Relaxed crystal structures

Ge3As2O9 (P63/m), relaxed in r2SCAN:
{"group": "P6_3/m", "cell": {"a": 7.037, "c": 9.859}, "sites": [["As", "4f", "1/3", "2/3", 0.9856], ["Ge", "6h", 0.2915, 0.0874, 0.25], ["O", "6h", 0.0796, 0.813, 0.25], ["O", "12i", 0.1139, 0.6726, 0.6034]]}

Bi2(SeO3)3 (P21/c), relaxed in r2SCAN:
{"group": "P2_1/c", "cell": {"a": 13.543, "b": 4.735, "c": 15.402, "beta": 117.67}, "sites": [["Bi", "4e", 0.1534, 0.1377, 0.3439], ["Bi", "4e", 0.3313, 0.1332, 0.6887], ["Se", "4e", 0.0682, 0.7165, 0.1234], ["Se", "4e", 0.3293, 0.6224, 0.5185], ["Se", "4e", 0.4286, 0.5934, 0.8673], ["O", "4e", 0.0452, 0.6505, 0.7181], ["O", "4e", 0.057, 0.0506, 0.4326], ["O", "4e", 0.1567, 0.0551, 0.6827], ["O", "4e", 0.2131, 0.7039, 0.4109], ["O", "4e", 0.288, 0.6789, 0.6061], ["O", "4e", 0.2976, 0.0359, 0.293], ["O", "4e", 0.3179, 0.2377, 0.0102], ["O", "4e", 0.4127, 0.5573, 0.3395], ["O", "4e", 0.4892, 0.0337, 0.3003]]}

Si3As2O9 (P63/m), relaxed in r2SCAN:
{"group": "P6_3/m", "cell": {"a": 6.834, "c": 9.405}, "sites": [["As", "4f", "1/3", "2/3", 0.9874], ["Si", "6h", 0.2827, 0.0839, 0.25], ["O", "6h", 0.0741, 0.8243, 0.25], ["O", "12i", 0.1174, 0.6876, 0.6079]]}
